Relaxed structures: amorphous Al56Mg24Si20 oxide

A learned potential made each cell by melting and quenching, and DFT then relaxed it at 0 K.

A cell of the glass, with its volume free (Al22Mg10O59Si8), relaxed in r2SCAN+rVV10:
99
Lattice="10.4712 0 0 0 10.4712 0 0 0 10.4712" pbc="T T T"
Mg 2.997 3.377 0.102
Mg 0.647 9.967 0.056
O 6.638 3.564 0.414
Al 4.282 6.314 0.436
O 3.155 7.669 0.362
Mg 7.206 5.59 0.454
O 4.544 1.979 0.594
O 7.869 7.446 0.66
Si 3.069 9.27 0.672
O 9.35 9.376 0.784
O 3.155 5.1 0.916
Mg 6.011 8.61 0.897
O 0.084 6.835 0.974
O 7.902 1.163 1.067
O 4.457 9.853 1.292
O 1.751 9.361 1.628
Mg 1.96 6.594 1.695
O 5.274 6.992 1.724
Al 9.235 7.818 1.738
Al 7.144 2.558 1.801
O 7.053 9.488 2.23
Al 4.646 0.909 2.337
Al 8.653 10.327 2.272
O 8.607 3.337 2.463
O 7.313 5.599 2.517
O 2.946 1.315 2.703
O 10.132 0.75 2.765
O 5.847 2.211 2.881
O 1.138 3.216 2.923
Al 10.067 2.461 3.132
Al 5.97 6.562 3.215
O 9.329 8.57 3.311
Mg 1.449 10.314 3.28
Si 8.243 4.667 3.46
O 2.474 6.662 3.509
Si 2.364 2.481 3.675
Al 6.486 9.529 3.868
O 9.608 5.189 4.041
O 4.98 10.421 3.952
O 3.492 3.568 4.115
O 7.818 0.288 4.194
Al 3.15 5.306 4.341
O 4.971 5.657 4.371
O 6.384 7.807 4.422
Mg 5.558 3.305 4.548
O 1.305 8.885 4.614
O 7.349 4.112 4.693
O 9.526 2.343 4.826
O 1.8 1.58 4.915
Al 10.076 8.628 4.94
Si 8.714 1.029 5.325
Al 2.277 7.524 5.332
O 3.971 8.079 5.502
Mg 9.152 4.184 5.687
Al 5.221 6.912 5.738
Mg 4.168 10.003 5.684
O 2.26 5.719 5.794
O 9.705 10.275 5.878
O 9.832 7.608 6.295
O 5.313 2.482 6.438
O 7.954 1.517 6.646
Al 2.005 1.681 6.661
O 4.805 5.356 6.934
O 2.888 0.23 7.008
O 5.858 10.131 7.031
O 2.642 3.255 7.057
O 1.964 7.957 7.094
Al 6.365 1.351 7.299
Al 4.314 3.672 7.283
O 10.07 4.405 7.302
O 6.186 7.464 7.255
Mg 1.48 4.879 7.406
Al 9.963 10.46 7.649
O 0.486 1.528 7.697
Al 0.338 7.683 7.73
O 7.289 4.756 7.917
Al 6.011 5.86 8.112
Si 5.691 8.848 8.071
Al 2.555 9.332 8.123
O 4.178 8.674 8.437
O 0.598 9.383 8.448
Al 8.821 4.355 8.483
O 8.623 10.305 8.804
O 0.898 6.254 8.857
O 4.566 3.482 9.038
O 9.381 7.574 9.034
O 6.555 1.665 9.09
O 9.079 2.722 9.058
Si 0.248 2.328 9.17
O 6.575 8.936 9.447
O 1.369 3.37 9.519
O 5.599 6.079 9.776
Al 8.319 8.744 9.822
O 2.539 10.058 9.822
Al 8.402 1.267 9.852
Si 10.142 6.382 9.912
Si 5.568 2.649 10.005
O 9.08 5.17 10.039
O 10.357 1.212 10.273

A cell of the glass, with its volume free (Al22Mg9O58Si8), relaxed in r2SCAN+rVV10:
97
Lattice="10.2123 0 0 0 10.2123 0 0 0 10.2123" pbc="T T T"
O 0.359 6.33 0.086
Al 1.763 4.972 0.208
O 5.299 10.066 0.278
O 0.911 1.249 0.446
O 3.15 3.771 0.422
Al 5.509 8.309 0.46
O 3.327 1.18 0.715
O 5.869 5.336 0.736
O 5.696 2.489 0.812
Al 9.449 1.333 1.002
Al 4.728 3.972 1.137
O 8.378 4.76 1.16
Al 10.114 8.569 1.259
O 4.07 7.523 1.382
O 1.624 8.847 1.406
Al 9.856 5.642 1.626
Al 2.053 0.354 1.652
O 6.64 7.815 1.684
Al 4.862 1.001 1.772
O 1.295 4.968 1.947
O 9.339 10.026 1.998
Al 5.618 6.379 2.328
O 9.488 7.283 2.343
O 9.349 2.316 2.45
Mg 7.612 9.168 2.746
O 6.234 0.405 2.815
O 4.727 4.734 2.77
O 3.565 10.014 2.786
Mg 8.069 3.818 2.887
Al 3.529 8.241 2.935
O 1.515 1.325 3.125
Mg 0.706 3.356 3.248
O 4.27 2.146 3.264
O 9.526 4.996 3.361
Al 9.865 0.82 3.647
O 6.96 5.878 3.606
O 4.903 7.466 3.741
O 6.751 2.809 3.836
Al 8.657 6.556 3.813
Mg 1.166 5.998 3.976
O 2.149 7.718 3.952
Si 6.764 1.207 4.136
Al 5.097 3.556 4.053
Al 3.06 1.128 4.178
O 8.186 0.488 4.351
O 0.175 9.474 4.418
O 7.789 8.084 4.457
O 1.73 4.326 4.668
Al 6.291 7.207 4.714
O 10.068 2.073 4.948
Si 1.531 8.811 5.051
O 9.832 6.567 5.192
O 2.628 10.023 5.317
O 5.873 0.991 5.505
O 3.151 2.359 5.612
O 5.287 4.121 5.701
Mg 8.934 9.118 5.851
Si 2.172 3.584 5.989
O 7.857 5.303 6.36
O 5.978 7.048 6.401
Si 9.975 1.915 6.533
O 1.191 8.282 6.496
Si 9.129 6.259 6.618
Al 6.158 5.251 6.754
O 0.957 3.026 6.952
Si 6.194 0.53 7.05
O 3.545 7.044 7.125
O 0.076 0.465 7.186
O 2.849 4.476 7.153
O 7.62 10.054 7.169
Mg 4.427 2.977 7.307
O 8.916 7.687 7.366
Mg 1.934 9.842 7.383
O 8.897 2.66 7.486
Al 4.946 7.99 7.54
O 4.946 9.782 7.508
O 10.002 5.53 7.814
Si 3.562 5.707 7.982
O 5.97 1.8 8.087
O 5.035 4.954 8.124
Al 10.03 3.825 8.201
O 3.214 1.781 8.491
Mg 8.933 10.143 8.621
Al 9.432 7.089 9.045
O 2.794 9.329 9.018
O 7.325 3.902 9.206
O 5.292 7.628 9.15
Al 4.004 0.329 9.271
O 2.762 5.998 9.367
O 7.865 6.475 9.477
Al 6.834 2.285 9.602
O 0.899 3.627 9.559
O 9.593 8.709 9.79
Al 2.247 2.34 9.925
O 8.237 1.278 9.966
Si 7.325 5.176 10.181
Mg 2.648 7.819 10.154

A cell of the glass, with its volume free (Al22Mg9O58Si8), relaxed in r2SCAN+rVV10:
97
Lattice="10.2952 0 0 0 10.2952 0 0 0 10.2952" pbc="T T T"
O 8.17 2.726 0.234
Mg 4.262 2.538 0.398
O 4.232 6.528 0.382
Al 5.396 5.037 0.635
Mg 9.322 8.88 0.741
Si 2.658 6.058 0.797
O 1.512 7.246 0.79
O 0.58 2.973 0.971
O 2.788 1.223 1.099
O 5.113 9.217 1.053
O 7.878 0.135 1.32
Si 7.536 1.708 1.416
O 9.232 5.396 1.361
O 4.161 4.142 1.494
O 7.758 7.871 1.48
Al 3.481 9.885 1.539
Al 9.355 3.637 1.572
O 5.863 1.785 1.7
O 6.655 5.497 1.7
Si 7.997 6.342 2.007
Al 1.655 2.107 2.072
Al 6.571 9.062 2.144
O 0.16 8.832 2.344
O 2.43 5.796 2.436
O 8.157 2.71 2.582
Al 1.411 7.549 2.576
O 2.836 8.642 2.752
O 4.023 0.466 3.125
O 0.341 1.3 3.149
Al 3.538 4.541 3.052
Si 5.443 1.239 3.253
O 2.697 2.92 3.344
O 0.001 3.81 3.496
O 5.918 8.143 3.538
O 6.58 0.123 3.563
O 8.223 6.444 3.594
Al 0.199 9.859 3.701
O 4.638 5.436 4.059
O 0.633 6.831 4.051
O 5.599 2.412 4.348
Si 10.171 2.399 4.346
Mg 7.363 3.388 4.322
Mg 6.351 6.408 4.349
Al 3.241 9.444 4.303
Al 0.742 5.16 4.458
O 9.17 9.463 4.814
O 1.601 9.84 4.765
O 8.732 2.015 4.97
O 2.413 4.685 5.044
Mg 9.208 7.406 4.97
Al 5.965 9.186 5.013
Al 2.573 2.905 5.137
O 7.095 4.913 5.379
O 1.033 2.172 5.469
Al 3.739 5.818 5.493
O 4.417 9.869 5.485
O 3.01 7.412 5.746
Al 8.496 0.453 5.82
O 10.187 4.668 5.883
O 6.2 7.76 6.048
O 6.799 0.203 6.247
Mg 5.547 1.802 6.261
O 3.599 2.362 6.43
Mg 1.126 0.232 6.495
O 4.807 5.548 6.85
O 9.275 6.774 6.934
Al 6.477 4.868 6.967
O 9.638 0.691 7.12
Si 10.282 5.494 7.247
Si 2.377 7.482 7.265
O 6.694 3.174 7.389
O 1.495 6.131 7.421
Al 5.396 7.204 7.53
O 1.452 8.757 7.637
Si 3.475 1.724 7.967
O 2.15 0.792 8.057
O 4.92 0.975 8.111
O 8.009 9.079 8.065
Al 6.403 10.06 8.053
O 6.856 6.216 8.169
O 3.664 7.44 8.265
Al 8.273 7.358 8.299
Al 8.982 0.146 8.623
O 10.073 4.619 8.598
O 5.647 8.612 8.715
O 7.415 1.02 8.894
O 3.175 2.835 9.069
Al 7.029 2.763 9.06
Al 1.611 9.746 9.142
Mg 1.311 3.441 9.432
O 9.297 7.403 9.669
O 10.292 10.129 9.74
O 5.783 3.694 9.865
Al 4.383 8.264 9.899
O 1.978 5.052 10.102
Mg 0.162 6.004 10.117
O 2.932 9.261 10.173

A cell of the glass, with its volume free (Al22Mg10O59Si8), relaxed in r2SCAN+rVV10:
99
Lattice="10.3984 0 0 0 10.3984 0 0 0 10.3984" pbc="T T T"
O 9.175 0.6 0.105
O 1.766 2.109 0.179
O 9.108 3.294 0.166
Si 1.304 5.85 0.185
Al 6.666 7.899 0.237
O 6.683 9.711 0.398
Si 2.334 0.666 0.746
O 1.905 7.315 0.68
O 6.534 3.83 0.866
O 1.163 9.944 0.98
Al 5.088 2.843 1.124
O 1.25 4.55 1.133
Mg 3.864 7.238 1.14
O 9.219 8.357 1.125
Al 9.843 9.98 1.344
O 9.279 5.856 1.839
Mg 9.762 4.017 1.868
O 7.032 7.286 1.891
Al 5.936 10.13 1.926
Al 1.97 3.087 1.984
O 3.77 3.611 1.96
O 5.491 1.411 2.107
O 2.846 1.201 2.202
Si 8.719 7.245 2.239
O 4.621 8.855 2.186
O 0.442 2.284 2.567
O 4.424 6.052 2.612
O 9.671 10.229 3.043
Al 6.016 6.543 3.144
Al 3.685 4.666 3.428
O 6.936 10.167 3.379
O 2.048 4.039 3.587
O 9.458 4.085 3.821
O 8.747 7.819 3.753
Si 4.322 8.735 3.819
Al 3.169 1.082 3.936
Al 0.08 1.168 3.895
Al 5.875 1.202 4.114
O 7.124 2.512 4.069
O 7.036 5.561 4.115
Al 8.414 9.569 4.243
O 4.48 10.312 4.219
Al 7.846 4.08 4.353
O 5.452 7.71 4.393
O 2.869 8.335 4.353
Al 0.615 4.382 4.544
O 1.632 0.507 4.564
O 4.256 2.261 4.658
O 0.769 6.065 4.895
O 4.218 4.828 5.121
O 9.238 0.832 5.187
Al 1.993 9.381 5.5
Al 7.899 1.848 5.601
Mg 7.991 6.983 5.595
O 0.63 3.054 5.701
O 7.851 8.926 5.823
O 6.498 0.846 5.863
Mg 4.944 6.534 5.935
O 0.527 8.536 6.031
Al 4.087 3.337 6.078
O 8.026 3.542 6.158
Si 0.511 6.889 6.236
O 6.673 5.968 6.728
O 2.942 9.929 6.792
O 9.49 6.411 6.876
Al 6.691 9.762 6.928
Si 1.103 2.597 7.16
O 2.775 2.852 7.23
Al 6.851 4.332 7.209
O 1.7 6.415 7.245
O 5.417 8.457 7.202
O 5.455 3.207 7.274
Mg 9.952 9.87 7.427
O 0.474 1.218 7.733
O 4.28 5.951 7.672
Al 4.076 9.425 7.967
O 8.035 10.22 8.059
O 5.316 0.296 8.235
Mg 9.621 5.002 8.313
Si 2.926 6.488 8.273
O 0.629 3.595 8.394
Mg 5.973 6.903 8.374
Al 5.375 1.971 8.598
O 7.655 4.415 8.777
O 3.032 8.05 8.759
O 0.353 8.917 8.97
Mg 2.674 3.425 9.264
O 7.619 7.479 9.279
O 7.003 2.002 9.456
O 2.573 5.439 9.526
Mg 10.34 2.008 9.635
Mg 9.44 7.704 9.607
Al 7.669 0.318 9.672
O 0.003 6.06 9.7
O 4.395 2.623 9.881
Al 1.801 8.823 9.911
Si 7.587 3.454 10.115
O 3.132 10.151 10.065
O 5.16 7.235 10.177

A cell of the glass, with its volume free (Al24Mg10O62Si8), relaxed in r2SCAN+rVV10:
104
Lattice="10.4663 0 0 0 10.4663 0 0 0 10.4663" pbc="T T T"
O 8.933 5.2 0.064
Si 8.738 6.847 0.054
Mg 5.538 0.623 0.259
O 3.008 3.219 0.618
Si 8.489 1.363 0.664
O 2.365 10.384 0.807
O 4.761 7.1 1.132
O 9.398 7.77 1.186
Mg 3.969 9.024 1.22
O 7.745 2.71 1.318
Mg 1.956 1.761 1.459
Mg 9.375 4.161 1.619
Mg 1.915 4.567 1.61
O 8.918 0.314 1.789
O 0.458 3.062 1.807
Mg 0.941 7.563 1.825
O 5.286 1.898 1.922
O 0.428 5.733 2.343
Al 9.165 9.141 2.296
Si 6.556 2.8 2.449
O 5.413 9.718 2.396
Si 3.963 6.809 2.514
O 2.779 7.911 2.453
O 3.442 5.306 2.741
O 6.382 4.264 3.118
O 0.232 8.869 3.133
O 7.883 8.553 3.321
Al 5.328 0.696 3.423
O 1.838 2.037 3.44
O 8.849 3.55 3.462
Al 0.146 2.768 3.576
O 6.815 1.738 3.711
O 5.042 7.142 3.74
Al 6.123 8.597 3.742
Al 0.15 5.669 4.064
Mg 4.774 4.944 4.229
O 3.892 1.047 4.414
Al 7.725 4.659 4.456
O 8.904 6.119 4.499
Si 2.762 2.186 4.747
O 0.569 4.115 4.658
Al 1.032 8.627 4.694
O 5.621 9.983 4.835
O 9.925 1.591 4.865
Al 8.15 1.887 4.853
Al 8.513 7.841 4.861
O 1.158 6.834 4.985
O 3.577 3.56 5.057
O 2.44 9.356 5.355
O 7.976 0.236 5.544
O 6.341 5.275 5.525
O 6.898 8.026 5.494
O 9.874 8.792 5.612
Al 4 10.059 5.683
O 7.932 3.375 5.799
O 1.808 1.938 6.043
Al 9.654 0.205 6.112
O 3.738 5.962 6.26
Mg 5.417 6.976 6.295
Mg 0.246 3.266 6.363
Al 1.997 6.27 6.433
Al 6.74 9.689 6.47
Al 3.609 4.22 6.779
O 4.829 8.954 6.88
O 3.8 0.852 7.011
Al 6.84 4.222 6.982
O 1.773 4.586 6.963
O 5.23 3.422 7.071
O 0.556 10.343 7.198
Al 2.092 0.727 7.416
O 6.377 0.779 7.51
O 9.149 1.253 7.62
O 7.921 8.901 7.653
Al 5.006 1.814 7.781
O 7.774 5.592 7.811
O 1.346 7.187 7.829
Mg 10.127 8.632 7.931
O 10.21 3.918 8.226
O 5.725 7.181 8.34
Al 7.516 7.335 8.392
Al 7.651 1.502 8.464
O 7.466 3.246 8.504
O 1.471 1.976 8.649
O 3.303 3.84 8.578
Al 4.344 8.653 8.569
O 2.614 9.694 8.643
Al 1.475 3.919 8.681
Al 10.395 1.145 8.864
Al 8.71 4.468 8.872
O 9.298 7.286 9.069
O 3.566 7.071 9.209
Si 1.974 6.815 9.307
O 4.872 2.078 9.536
O 0.174 10.037 9.677
O 1.555 5.361 9.896
Si 4.148 3.508 9.967
Al 5.342 6.485 10.035
O 4.876 9.453 10.007
Si 1.706 9.637 10.003
O 7.397 0.752 10.084
O 9.593 2.01 10.175
O 5.16 4.732 10.2
O 7.142 7.036 10.285
O 1.517 7.999 10.39

A cell of the glass, with its volume free (Al22Mg10O59Si8), relaxed in r2SCAN+rVV10:
99
Lattice="10.3252 0 0 0 10.3252 0 0 0 10.3252" pbc="T T T"
O 7.374 4.956 0.045
O 2.466 9.504 0.002
O 4.948 4.507 0.327
O 7.892 7.56 0.502
Si 1.469 3.18 0.745
Al 9.674 7.621 0.857
O 4.953 8.16 0.862
Mg 6.709 9.129 1.241
O 6.875 2.885 1.311
O 10.273 2.925 1.252
O 10.007 5.987 1.272
Mg 10.062 0.85 1.404
Mg 8.833 4.407 1.371
O 4.612 0.904 1.531
O 3.152 5.958 1.6
O 0.107 9.058 1.577
Al 1.843 9.487 1.592
Al 6.05 4.38 1.733
O 2.624 3.326 1.837
Al 4.207 7.389 2.307
O 1.638 0.745 2.397
Al 5.867 1.796 2.401
Mg 1.213 5.721 2.381
O 7.115 0.397 2.533
O 7.023 5.522 2.617
Mg 3.334 1.712 2.717
O 2.875 8.549 2.755
O 4.944 3.521 2.891
Al 3.586 4.684 2.914
O 6.047 8.018 3.078
O 9.647 0.662 3.338
O 0.634 7.22 3.526
O 4.449 6.182 3.623
Si 6.897 6.708 3.72
Si 8.122 0.87 3.753
O 2.122 4.749 3.849
O 7.852 2.444 4.038
O 9.524 4.994 3.983
O 8.391 7.352 3.964
Al 0.925 1.087 4.071
O 5.078 1.132 4.105
Al 1.857 8.286 4.197
Mg 5.861 9.619 4.237
Si 9.74 6.562 4.395
O 2.553 2.035 4.587
O 0.241 2.644 4.781
Al 9.019 3.512 4.836
O 1.407 9.865 4.937
O 7.664 10.145 4.911
Al 1.708 3.612 5.068
O 6.417 6.236 5.217
Al 4.568 6.82 5.349
O 2.746 7.263 5.262
Al 4.091 1.697 5.446
O 5.168 8.498 5.746
O 10.264 6.807 5.907
O 4.249 3.188 6.27
O 8.49 4.058 6.422
O 3.728 0.289 6.475
O 1.621 4.613 6.489
Al 8.076 0.002 6.585
Al 1.705 6.59 6.574
Al 2.048 9.957 6.621
O 4.187 5.827 6.725
O 9.019 1.393 6.818
Mg 7.137 5.407 6.883
Al 5.027 9.584 7.095
O 6.469 0.263 7.341
O 1.782 8.399 7.294
Si 4.383 4.361 7.361
O 8.813 9.09 7.524
O 1.453 0.906 7.601
Al 8.835 2.868 7.655
Mg 9.721 7.325 7.74
O 5.873 4.332 8.026
O 1.057 6.23 8.24
Al 1.429 4.516 8.3
O 8.22 6.271 8.306
O 0.192 3.092 8.413
O 3.256 4.261 8.555
O 4.607 9.194 8.748
Si 0.787 1.578 8.848
O 7.663 2.557 8.916
Al 6.709 1.033 8.959
O 5.971 6.984 9.13
Mg 1.759 8.012 9.185
Al 9.057 9.585 9.187
O 5.26 1.883 9.38
O 3.394 6.868 9.49
O 10.093 8.187 9.544
Al 6.206 3.487 9.637
Si 4.684 7.826 9.619
O 10.013 0.698 9.655
Si 7.403 6.445 9.684
O 7.51 10.104 9.931
O 1.915 1.963 10.009
Mg 3.818 0.683 10.089
O 1.614 4.566 10.214
Al 3.376 5.208 10.21
